Relaxed crystal structures

CO2 (Cmce), relaxed in rev-vdW-DF2:
{"group": "Cmce", "cell": {"a": 5.487, "b": 4.932, "c": 6.581}, "sites": [["C", "4a", 0, 0, 0], ["O", "8f", 0, 0.1913, 0.1051]]}

PbCO3 (R3m), relaxed in rev-vdW-DF2:
{"group": "R3m", "cell": {"a": 5.222, "c": 8.399}, "sites": [["Pb", "3a", 0, 0, 0], ["C", "3a", 0, 0, 0.4457], ["O", "9b", 0.1434, -0.1434, 0.4406]]}

PbCO3 (P63mc), relaxed in rev-vdW-DF2:
{"group": "P6_3mc", "cell": {"a": 5.171, "c": 5.846}, "sites": [["Pb", "2b", "1/3", "2/3", 0], ["C", "2a", 0, 0, 0.3296], ["O", "6c", 0.1448, -0.1448, 0.3349]]}

Bi2O2(C2O4) (I-42m), relaxed in rev-vdW-DF2:
{"group": "I-42m", "cell": {"a": 4.057, "c": 17.04}, "sites": [["Bi", "4e", 0, 0, 0.3204], ["O", "4d", 0, 0.5, 0.25], ["C", "4e", 0, 0, 0.045], ["O", "8i", 0.196, 0.196, 0.0784]]}

PoCO3 (R3m), relaxed in rev-vdW-DF2:
{"group": "R3m", "cell": {"a": 4.993, "c": 10.621}, "sites": [["Po", "3a", 0, 0, 0], ["C", "3a", 0, 0, 0.3347], ["O", "9b", 0.1489, -0.1489, 0.335]]}

Bi2(CO3)3 (R3m), relaxed in r2SCAN+rVV10:
{"group": "R3m", "cell": {"a": 4.939, "c": 22.786}, "sites": [["Bi", "3a", 0, 0, 0.0769], ["Bi", "3a", 0, 0, 0.9103], ["C", "3a", 0, 0, 0.3251], ["C", "3a", 0, 0, 0.7662], ["C", "3a", 0, 0, 0.5465], ["O", "9b", 0.1825, -0.1825, -0.008], ["O", "9b", 0.5171, -0.5171, 0.0996], ["O", "9b", 0.5168, -0.5168, 0.8811]]}

Bi2(CO3)3 (Cm), relaxed in rev-vdW-DF2:
{"group": "Cm", "cell": {"a": 5.201, "b": 14.878, "c": 4.924, "beta": 121.48}, "sites": [["Bi", "4b", 0, 0.1277, 0], ["C", "2a", 0.3515, 0, 0.6982], ["C", "4b", 0.1572, 0.3282, 0.3053], ["O", "2a", 0.1699, 0, 0.3961], ["O", "2a", 0.2512, 0, 0.8933], ["O", "2a", 0.6437, 0, 0.8245], ["O", "4b", 0.0026, 0.3434, 0.4362], ["O", "4b", 0.0278, 0.3011, 0.012], ["O", "4b", 0.4441, 0.3426, 0.4654]]}

PbCO3 (R32), relaxed in rev-vdW-DF2:
{"group": "R32", "cell": {"a": 5.235, "c": 9.515}, "sites": [["Pb", "3a", 0, 0, 0], ["C", "3b", 0, 0, 0.5], ["O", "9e", 0.2478, 0, 0.5]]}

PbCO3 (P3221), relaxed in rev-vdW-DF2:
{"group": "P3_221", "cell": {"a": 5.123, "c": 9.431}, "sites": [["Pb", "3a", 0.3029, 0, "2/3"], ["C", "3b", 0.398, 0, "1/6"], ["O", "3b", 0.1477, 0, "1/6"], ["O", "6c", 0.2249, 0.6452, 0.8845]]}

Bi2O2(C2O4) (R3m), relaxed in rev-vdW-DF2:
{"group": "R3m", "cell": {"a": 5.084, "c": 19.048}, "sites": [["Bi", "3a", 0, 0, 0], ["Bi", "3a", 0, 0, 0.1643], ["C", "3a", 0, 0, 0.3376], ["C", "3a", 0, 0, 0.5018], ["O", "9b", 0.1467, 0.8533, 0.3372], ["O", "9b", 0.1467, 0.8533, 0.5013]]}
